Relaxed structures from a DFT study of atomic H adsorbed on Ir(111) precovered with 5.6 CO per nm²

They can include metastable forms and reference structures, such as a clean host or a free molecule. Learned potentials proposed many of the starting structures, and made any amorphous part.

A slab (C9HIr150O9), relaxed in rev-vdW-DF2 with the first 100 atoms held:
169
Lattice="13.643 0 0 -6.8215 11.8152 0 0 0 27.5" pbc="T T F"
Ir 1.364 0.788 6
Ir 4.093 0.788 6
Ir 6.821 0.788 6
Ir 9.55 0.788 6
Ir 12.279 0.788 6
Ir 0 3.151 6
Ir 2.729 3.151 6
Ir 5.457 3.151 6
Ir 8.186 3.151 6
Ir 10.914 3.151 6
Ir -1.364 5.514 6
Ir 1.364 5.514 6
Ir 4.093 5.514 6
Ir 6.822 5.514 6
Ir 9.55 5.514 6
Ir -2.729 7.877 6
Ir 0 7.877 6
Ir 2.729 7.877 6
Ir 5.457 7.877 6
Ir 8.186 7.877 6
Ir -4.093 10.24 6
Ir -1.364 10.24 6
Ir 1.364 10.24 6
Ir 4.093 10.24 6
Ir 6.822 10.24 6
Ir 0 0 8.228
Ir 2.729 0 8.228
Ir 5.457 0 8.228
Ir 8.186 0 8.228
Ir 10.914 0 8.228
Ir -1.364 2.363 8.228
Ir 1.364 2.363 8.228
Ir 4.093 2.363 8.228
Ir 6.822 2.363 8.228
Ir 9.55 2.363 8.228
Ir -2.729 4.726 8.228
Ir 0 4.726 8.228
Ir 2.729 4.726 8.228
Ir 5.457 4.726 8.228
Ir 8.186 4.726 8.228
Ir -4.093 7.089 8.228
Ir -1.364 7.089 8.228
Ir 1.364 7.089 8.228
Ir 4.093 7.089 8.228
Ir 6.821 7.089 8.228
Ir -5.457 9.452 8.228
Ir -2.729 9.452 8.228
Ir 0 9.452 8.228
Ir 2.729 9.452 8.228
Ir 5.457 9.452 8.228
Ir 0 1.575 10.456
Ir 2.729 1.575 10.456
Ir 5.457 1.575 10.456
Ir 8.186 1.575 10.456
Ir 10.914 1.575 10.456
Ir -1.364 3.938 10.456
Ir 1.364 3.938 10.456
Ir 4.093 3.938 10.456
Ir 6.822 3.938 10.456
Ir 9.55 3.938 10.456
Ir -2.729 6.301 10.456
Ir 0 6.301 10.456
Ir 2.729 6.301 10.456
Ir 5.457 6.301 10.456
Ir 8.186 6.301 10.456
Ir -4.093 8.665 10.456
Ir -1.364 8.665 10.456
Ir 1.364 8.665 10.456
Ir 4.093 8.665 10.456
Ir 6.821 8.665 10.456
Ir -5.457 11.027 10.456
Ir -2.729 11.027 10.456
Ir 0 11.027 10.456
Ir 2.729 11.027 10.456
Ir 5.457 11.027 10.456
Ir 1.364 0.788 12.684
Ir 4.093 0.788 12.684
Ir 6.821 0.788 12.684
Ir 9.55 0.788 12.684
Ir 12.279 0.788 12.684
Ir 0 3.151 12.684
Ir 2.729 3.151 12.684
Ir 5.457 3.151 12.684
Ir 8.186 3.151 12.684
Ir 10.914 3.151 12.684
Ir -1.364 5.514 12.684
Ir 1.364 5.514 12.684
Ir 4.093 5.514 12.684
Ir 6.822 5.514 12.684
Ir 9.55 5.514 12.684
Ir -2.729 7.877 12.684
Ir 0 7.877 12.684
Ir 2.729 7.877 12.684
Ir 5.457 7.877 12.684
Ir 8.186 7.877 12.684
Ir -4.093 10.24 12.684
Ir -1.364 10.24 12.684
Ir 1.364 10.24 12.684
Ir 4.093 10.24 12.684
Ir 6.822 10.24 12.684
Ir 0.003 0.006 14.893
Ir 8.181 0.012 14.911
Ir 10.912 0.004 14.889
Ir -1.349 2.371 14.929
Ir 1.351 2.362 14.902
Ir 4.092 2.37 14.898
Ir 6.829 2.357 14.9
Ir 9.541 2.357 14.902
Ir -2.724 4.721 14.898
Ir -0.005 4.715 14.906
Ir 2.74 4.728 14.93
Ir 5.441 4.725 14.908
Ir 8.184 4.733 14.895
Ir -1.366 7.093 14.896
Ir 1.368 7.085 14.9
Ir 4.088 7.074 14.905
Ir 6.831 7.092 14.931
Ir 9.534 7.087 14.905
Ir -0.019 9.446 14.91
Ir 2.725 9.449 14.893
Ir 5.466 9.443 14.898
Ir 8.178 9.439 14.905
Ir -2.72 9.456 14.93
Ir -4.091 11.809 14.9
Ir -1.374 11.799 14.905
Ir 2.725 1.581 17.046
Ir 5.466 1.572 17.047
Ir 6.827 3.937 17.049
Ir 9.548 3.933 17.046
Ir -2.728 6.301 17.046
Ir -0.002 6.299 17.048
Ir -5.46 11.026 17.047
Ir 5.435 11.031 17.049
Ir 10.901 1.555 17.061
Ir 1.361 3.931 17.064
Ir 5.454 6.297 17.067
Ir -4.101 8.662 17.064
Ir 1.38 8.658 17.073
Ir 4.09 8.678 17.055
Ir -0.015 11.047 17.083
Ir 2.769 11.034 17.089
Ir 0.009 1.555 17.296
Ir 8.19 1.593 17.311
Ir 4.107 3.92 17.3
Ir -1.373 3.961 17.297
Ir 2.723 6.326 17.294
Ir 8.194 6.284 17.297
Ir -1.368 8.64 17.289
Ir 6.809 8.692 17.298
Ir -2.743 11.052 17.294
H 1.385 10.242 18.119
C 0.106 1.394 19.134
C 4.199 3.75 19.137
C -1.473 4.104 19.136
C 8.288 6.121 19.135
C 2.621 6.457 19.134
C -1.285 8.474 19.127
C 6.714 8.834 19.137
C -2.844 11.198 19.133
C 8.179 1.604 19.155
O 0.165 1.292 20.283
O 8.172 1.611 20.311
O 4.256 3.64 20.286
O -1.54 4.196 20.286
O 8.343 6.017 20.285
O 2.556 6.54 20.285
O -1.234 8.369 20.277
O 6.653 8.926 20.288
O -2.91 11.293 20.283

A slab (C9HIr150O9), relaxed in rev-vdW-DF2 with the first 100 atoms held:
169
Lattice="13.643 0 0 -6.8215 11.8152 0 0 0 27.5" pbc="T T F"
Ir 1.364 0.788 6
Ir 4.093 0.788 6
Ir 6.821 0.788 6
Ir 9.55 0.788 6
Ir 12.279 0.788 6
Ir 0 3.151 6
Ir 2.729 3.151 6
Ir 5.457 3.151 6
Ir 8.186 3.151 6
Ir 10.914 3.151 6
Ir -1.364 5.514 6
Ir 1.364 5.514 6
Ir 4.093 5.514 6
Ir 6.822 5.514 6
Ir 9.55 5.514 6
Ir -2.729 7.877 6
Ir 0 7.877 6
Ir 2.729 7.877 6
Ir 5.457 7.877 6
Ir 8.186 7.877 6
Ir -4.093 10.24 6
Ir -1.364 10.24 6
Ir 1.364 10.24 6
Ir 4.093 10.24 6
Ir 6.822 10.24 6
Ir 0 0 8.228
Ir 2.729 0 8.228
Ir 5.457 0 8.228
Ir 8.186 0 8.228
Ir 10.914 0 8.228
Ir -1.364 2.363 8.228
Ir 1.364 2.363 8.228
Ir 4.093 2.363 8.228
Ir 6.822 2.363 8.228
Ir 9.55 2.363 8.228
Ir -2.729 4.726 8.228
Ir 0 4.726 8.228
Ir 2.729 4.726 8.228
Ir 5.457 4.726 8.228
Ir 8.186 4.726 8.228
Ir -4.093 7.089 8.228
Ir -1.364 7.089 8.228
Ir 1.364 7.089 8.228
Ir 4.093 7.089 8.228
Ir 6.821 7.089 8.228
Ir -5.457 9.452 8.228
Ir -2.729 9.452 8.228
Ir 0 9.452 8.228
Ir 2.729 9.452 8.228
Ir 5.457 9.452 8.228
Ir 0 1.575 10.456
Ir 2.729 1.575 10.456
Ir 5.457 1.575 10.456
Ir 8.186 1.575 10.456
Ir 10.914 1.575 10.456
Ir -1.364 3.938 10.456
Ir 1.364 3.938 10.456
Ir 4.093 3.938 10.456
Ir 6.822 3.938 10.456
Ir 9.55 3.938 10.456
Ir -2.729 6.301 10.456
Ir 0 6.301 10.456
Ir 2.729 6.301 10.456
Ir 5.457 6.301 10.456
Ir 8.186 6.301 10.456
Ir -4.093 8.665 10.456
Ir -1.364 8.665 10.456
Ir 1.364 8.665 10.456
Ir 4.093 8.665 10.456
Ir 6.821 8.665 10.456
Ir -5.457 11.027 10.456
Ir -2.729 11.027 10.456
Ir 0 11.027 10.456
Ir 2.729 11.027 10.456
Ir 5.457 11.027 10.456
Ir 1.364 0.788 12.684
Ir 4.093 0.788 12.684
Ir 6.821 0.788 12.684
Ir 9.55 0.788 12.684
Ir 12.279 0.788 12.684
Ir 0 3.151 12.684
Ir 2.729 3.151 12.684
Ir 5.457 3.151 12.684
Ir 8.186 3.151 12.684
Ir 10.914 3.151 12.684
Ir -1.364 5.514 12.684
Ir 1.364 5.514 12.684
Ir 4.093 5.514 12.684
Ir 6.822 5.514 12.684
Ir 9.55 5.514 12.684
Ir -2.729 7.877 12.684
Ir 0 7.877 12.684
Ir 2.729 7.877 12.684
Ir 5.457 7.877 12.684
Ir 8.186 7.877 12.684
Ir -4.093 10.24 12.684
Ir -1.364 10.24 12.684
Ir 1.364 10.24 12.684
Ir 4.093 10.24 12.684
Ir 6.822 10.24 12.684
Ir 0.002 0.006 14.886
Ir 2.732 0.005 14.893
Ir 10.908 0.016 14.904
Ir 1.379 2.372 14.93
Ir 4.08 2.363 14.904
Ir 6.822 2.371 14.897
Ir 9.557 2.364 14.904
Ir 12.269 2.358 14.902
Ir -2.732 4.736 14.899
Ir 0.004 4.722 14.899
Ir 2.723 4.715 14.906
Ir 5.472 4.731 14.933
Ir 8.169 4.73 14.919
Ir -1.38 7.088 14.904
Ir 1.362 7.094 14.895
Ir 4.098 7.082 14.896
Ir 6.82 7.071 14.917
Ir -5.445 9.44 14.901
Ir -2.735 9.438 14.903
Ir 2.709 9.446 14.905
Ir 5.46 9.444 14.892
Ir 0.009 9.457 14.929
Ir -1.361 11.81 14.897
Ir 1.353 11.804 14.902
Ir -4.082 7.093 14.951
Ir 5.456 1.575 17.044
Ir 8.191 1.571 17.049
Ir -1.369 3.929 17.047
Ir 0.005 6.306 17.045
Ir 2.727 6.298 17.044
Ir -2.725 11.029 17.046
Ir -0.013 1.55 17.061
Ir 4.088 3.936 17.064
Ir 9.563 3.926 17.053
Ir 8.184 6.3 17.114
Ir -1.368 8.663 17.065
Ir 4.11 8.693 17.052
Ir 6.799 8.698 17.058
Ir -5.485 11.034 17.052
Ir 2.742 11.027 17.061
Ir 5.463 11.021 17.062
Ir 2.735 1.554 17.298
Ir 10.919 1.567 17.314
Ir 6.829 3.91 17.301
Ir 1.354 3.96 17.298
Ir -2.705 6.283 17.302
Ir 5.435 6.334 17.302
Ir 1.382 8.649 17.294
Ir -4.101 8.703 17.3
Ir -0.008 11.052 17.297
H 8.197 6.317 18.717
C 2.832 1.397 19.135
C 6.905 3.736 19.137
C 1.249 4.103 19.136
C -2.586 6.136 19.14
C 5.311 6.455 19.14
C 1.473 8.486 19.131
C -4.169 8.867 19.138
C -0.099 11.195 19.137
C 10.905 1.575 19.158
O 2.89 1.296 20.285
O 10.895 1.581 20.314
O 6.955 3.631 20.287
O 1.179 4.193 20.287
O -2.522 6.045 20.29
O 5.239 6.531 20.291
O 1.528 8.381 20.281
O -4.215 8.963 20.288
O -0.158 11.288 20.287

A slab (C9HIr150O9), relaxed in rev-vdW-DF2 with the first 100 atoms held:
169
Lattice="13.643 0 0 -6.8215 11.8152 0 0 0 27.5" pbc="T T F"
Ir 1.364 0.788 6
Ir 4.093 0.788 6
Ir 6.821 0.788 6
Ir 9.55 0.788 6
Ir 12.279 0.788 6
Ir 0 3.151 6
Ir 2.729 3.151 6
Ir 5.457 3.151 6
Ir 8.186 3.151 6
Ir 10.914 3.151 6
Ir -1.364 5.514 6
Ir 1.364 5.514 6
Ir 4.093 5.514 6
Ir 6.822 5.514 6
Ir 9.55 5.514 6
Ir -2.729 7.877 6
Ir 0 7.877 6
Ir 2.729 7.877 6
Ir 5.457 7.877 6
Ir 8.186 7.877 6
Ir -4.093 10.24 6
Ir -1.364 10.24 6
Ir 1.364 10.24 6
Ir 4.093 10.24 6
Ir 6.822 10.24 6
Ir 0 0 8.228
Ir 2.729 0 8.228
Ir 5.457 0 8.228
Ir 8.186 0 8.228
Ir 10.914 0 8.228
Ir -1.364 2.363 8.228
Ir 1.364 2.363 8.228
Ir 4.093 2.363 8.228
Ir 6.822 2.363 8.228
Ir 9.55 2.363 8.228
Ir -2.729 4.726 8.228
Ir 0 4.726 8.228
Ir 2.729 4.726 8.228
Ir 5.457 4.726 8.228
Ir 8.186 4.726 8.228
Ir -4.093 7.089 8.228
Ir -1.364 7.089 8.228
Ir 1.364 7.089 8.228
Ir 4.093 7.089 8.228
Ir 6.821 7.089 8.228
Ir -5.457 9.452 8.228
Ir -2.729 9.452 8.228
Ir 0 9.452 8.228
Ir 2.729 9.452 8.228
Ir 5.457 9.452 8.228
Ir 0 1.575 10.456
Ir 2.729 1.575 10.456
Ir 5.457 1.575 10.456
Ir 8.186 1.575 10.456
Ir 10.914 1.575 10.456
Ir -1.364 3.938 10.456
Ir 1.364 3.938 10.456
Ir 4.093 3.938 10.456
Ir 6.822 3.938 10.456
Ir 9.55 3.938 10.456
Ir -2.729 6.301 10.456
Ir 0 6.301 10.456
Ir 2.729 6.301 10.456
Ir 5.457 6.301 10.456
Ir 8.186 6.301 10.456
Ir -4.093 8.665 10.456
Ir -1.364 8.665 10.456
Ir 1.364 8.665 10.456
Ir 4.093 8.665 10.456
Ir 6.821 8.665 10.456
Ir -5.457 11.027 10.456
Ir -2.729 11.027 10.456
Ir 0 11.027 10.456
Ir 2.729 11.027 10.456
Ir 5.457 11.027 10.456
Ir 1.364 0.788 12.684
Ir 4.093 0.788 12.684
Ir 6.821 0.788 12.684
Ir 9.55 0.788 12.684
Ir 12.279 0.788 12.684
Ir 0 3.151 12.684
Ir 2.729 3.151 12.684
Ir 5.457 3.151 12.684
Ir 8.186 3.151 12.684
Ir 10.914 3.151 12.684
Ir -1.364 5.514 12.684
Ir 1.364 5.514 12.684
Ir 4.093 5.514 12.684
Ir 6.822 5.514 12.684
Ir 9.55 5.514 12.684
Ir -2.729 7.877 12.684
Ir 0 7.877 12.684
Ir 2.729 7.877 12.684
Ir 5.457 7.877 12.684
Ir 8.186 7.877 12.684
Ir -4.093 10.24 12.684
Ir -1.364 10.24 12.684
Ir 1.364 10.24 12.684
Ir 4.093 10.24 12.684
Ir 6.822 10.24 12.684
Ir 2.73 0.01 14.917
Ir 5.45 0.003 14.896
Ir 8.183 0.005 14.898
Ir -1.366 2.37 14.896
Ir 1.371 2.357 14.9
Ir 4.084 2.353 14.903
Ir 6.832 2.367 14.933
Ir 9.534 2.361 14.905
Ir -2.719 4.73 14.93
Ir -0.016 4.725 14.907
Ir 2.726 4.732 14.896
Ir 5.461 4.72 14.899
Ir 8.179 4.714 14.905
Ir -4.088 7.086 14.901
Ir -1.373 7.078 14.91
Ir 1.374 7.092 14.931
Ir 4.077 7.087 14.906
Ir 6.819 7.094 14.896
Ir 0.006 9.444 14.898
Ir 2.721 9.439 14.905
Ir 8.168 9.448 14.906
Ir -2.731 9.454 14.893
Ir 5.466 9.456 14.93
Ir 4.096 11.809 14.898
Ir 6.815 11.802 14.905
Ir 0.004 1.572 17.048
Ir 10.915 1.578 17.045
Ir 1.368 3.938 17.049
Ir 4.089 3.93 17.046
Ir 5.459 6.304 17.046
Ir 8.185 6.297 17.047
Ir -4.082 8.681 17.049
Ir -0.015 11.031 17.048
Ir 2.73 11.025 17.048
Ir 5.446 1.56 17.063
Ir 9.545 3.934 17.064
Ir -0.003 6.296 17.067
Ir -1.374 8.676 17.054
Ir 4.088 8.662 17.065
Ir -5.454 11.025 17.064
Ir -2.719 11.012 17.146
Ir 2.727 1.579 17.308
Ir 8.195 1.555 17.297
Ir -1.352 3.92 17.298
Ir 6.811 3.961 17.3
Ir -2.738 6.329 17.3
Ir 2.739 6.283 17.298
Ir 6.836 8.647 17.295
Ir 1.352 8.69 17.296
Ir 5.448 11.052 17.299
H -2.68 10.928 18.745
C 8.289 1.393 19.135
C -1.26 3.755 19.135
C 6.71 4.109 19.138
C 2.833 6.12 19.136
C -2.845 6.462 19.139
C 6.926 8.482 19.133
C 1.255 8.835 19.135
C 5.348 11.196 19.138
C 2.689 1.621 19.151
O 8.345 1.29 20.285
O 2.666 1.642 20.306
O -1.205 3.649 20.285
O 6.643 4.202 20.288
O 2.889 6.016 20.285
O -2.915 6.545 20.29
O 6.979 8.376 20.282
O 1.194 8.926 20.285
O 5.283 11.289 20.288

A slab (C9HIr150O9), relaxed in rev-vdW-DF2 with the first 100 atoms held:
169
Lattice="13.643 0 0 -6.8215 11.8152 0 0 0 27.5" pbc="T T F"
Ir 1.364 0.788 6
Ir 4.093 0.788 6
Ir 6.821 0.788 6
Ir 9.55 0.788 6
Ir 12.279 0.788 6
Ir 0 3.151 6
Ir 2.729 3.151 6
Ir 5.457 3.151 6
Ir 8.186 3.151 6
Ir 10.914 3.151 6
Ir -1.364 5.514 6
Ir 1.364 5.514 6
Ir 4.093 5.514 6
Ir 6.822 5.514 6
Ir 9.55 5.514 6
Ir -2.729 7.877 6
Ir 0 7.877 6
Ir 2.729 7.877 6
Ir 5.457 7.877 6
Ir 8.186 7.877 6
Ir -4.093 10.24 6
Ir -1.364 10.24 6
Ir 1.364 10.24 6
Ir 4.093 10.24 6
Ir 6.822 10.24 6
Ir 0 0 8.228
Ir 2.729 0 8.228
Ir 5.457 0 8.228
Ir 8.186 0 8.228
Ir 10.914 0 8.228
Ir -1.364 2.363 8.228
Ir 1.364 2.363 8.228
Ir 4.093 2.363 8.228
Ir 6.822 2.363 8.228
Ir 9.55 2.363 8.228
Ir -2.729 4.726 8.228
Ir 0 4.726 8.228
Ir 2.729 4.726 8.228
Ir 5.457 4.726 8.228
Ir 8.186 4.726 8.228
Ir -4.093 7.089 8.228
Ir -1.364 7.089 8.228
Ir 1.364 7.089 8.228
Ir 4.093 7.089 8.228
Ir 6.821 7.089 8.228
Ir -5.457 9.452 8.228
Ir -2.729 9.452 8.228
Ir 0 9.452 8.228
Ir 2.729 9.452 8.228
Ir 5.457 9.452 8.228
Ir 0 1.575 10.456
Ir 2.729 1.575 10.456
Ir 5.457 1.575 10.456
Ir 8.186 1.575 10.456
Ir 10.914 1.575 10.456
Ir -1.364 3.938 10.456
Ir 1.364 3.938 10.456
Ir 4.093 3.938 10.456
Ir 6.822 3.938 10.456
Ir 9.55 3.938 10.456
Ir -2.729 6.301 10.456
Ir 0 6.301 10.456
Ir 2.729 6.301 10.456
Ir 5.457 6.301 10.456
Ir 8.186 6.301 10.456
Ir -4.093 8.665 10.456
Ir -1.364 8.665 10.456
Ir 1.364 8.665 10.456
Ir 4.093 8.665 10.456
Ir 6.821 8.665 10.456
Ir -5.457 11.027 10.456
Ir -2.729 11.027 10.456
Ir 0 11.027 10.456
Ir 2.729 11.027 10.456
Ir 5.457 11.027 10.456
Ir 1.364 0.788 12.684
Ir 4.093 0.788 12.684
Ir 6.821 0.788 12.684
Ir 9.55 0.788 12.684
Ir 12.279 0.788 12.684
Ir 0 3.151 12.684
Ir 2.729 3.151 12.684
Ir 5.457 3.151 12.684
Ir 8.186 3.151 12.684
Ir 10.914 3.151 12.684
Ir -1.364 5.514 12.684
Ir 1.364 5.514 12.684
Ir 4.093 5.514 12.684
Ir 6.822 5.514 12.684
Ir 9.55 5.514 12.684
Ir -2.729 7.877 12.684
Ir 0 7.877 12.684
Ir 2.729 7.877 12.684
Ir 5.457 7.877 12.684
Ir 8.186 7.877 12.684
Ir -4.093 10.24 12.684
Ir -1.364 10.24 12.684
Ir 1.364 10.24 12.684
Ir 4.093 10.24 12.684
Ir 6.822 10.24 12.684
Ir 2.726 0.013 14.906
Ir 5.458 0.004 14.891
Ir 8.184 0.004 14.897
Ir -1.365 2.37 14.895
Ir 1.373 2.358 14.901
Ir 4.085 2.356 14.902
Ir 6.837 2.371 14.93
Ir 9.536 2.363 14.903
Ir -2.718 4.728 14.929
Ir -0.017 4.726 14.909
Ir 2.726 4.735 14.895
Ir 5.461 4.721 14.898
Ir 8.179 4.714 14.905
Ir -4.088 7.082 14.895
Ir -1.37 7.078 14.91
Ir 1.374 7.092 14.932
Ir 4.077 7.087 14.905
Ir 6.819 7.095 14.895
Ir 0.009 9.444 14.903
Ir 2.722 9.439 14.905
Ir 8.165 9.446 14.905
Ir -2.729 9.451 14.893
Ir 5.466 9.457 14.929
Ir 4.095 11.809 14.898
Ir 6.809 11.802 14.902
Ir 0.002 1.572 17.047
Ir 10.919 1.58 17.045
Ir 1.369 3.936 17.049
Ir 4.089 3.93 17.045
Ir 5.458 6.305 17.045
Ir 8.185 6.299 17.046
Ir -4.092 8.68 17.05
Ir 2.73 11.024 17.047
Ir 5.443 1.569 17.061
Ir 9.545 3.936 17.063
Ir -0.003 6.299 17.067
Ir -1.379 8.65 17.075
Ir 4.091 8.661 17.064
Ir -5.444 11.023 17.061
Ir -2.75 11.032 17.088
Ir 0.005 11.049 17.072
Ir 2.73 1.575 17.305
Ir 8.199 1.563 17.293
Ir -1.35 3.919 17.299
Ir 6.812 3.963 17.301
Ir -2.743 6.326 17.299
Ir 2.74 6.279 17.3
Ir 6.835 8.648 17.297
Ir 1.368 8.681 17.292
Ir 5.448 11.053 17.3
H -1.392 10.286 18.131
C 8.303 1.404 19.131
C -1.255 3.753 19.136
C 6.707 4.115 19.138
C 2.843 6.104 19.136
C -2.854 6.456 19.137
C 6.925 8.48 19.134
C 1.285 8.823 19.132
C 5.35 11.2 19.138
C 2.71 1.583 19.151
O 8.367 1.301 20.28
O 2.697 1.589 20.306
O -1.195 3.644 20.285
O 6.636 4.213 20.288
O 2.907 5.989 20.284
O -2.929 6.541 20.288
O 6.979 8.369 20.284
O 1.229 8.914 20.282
O 5.284 11.297 20.288
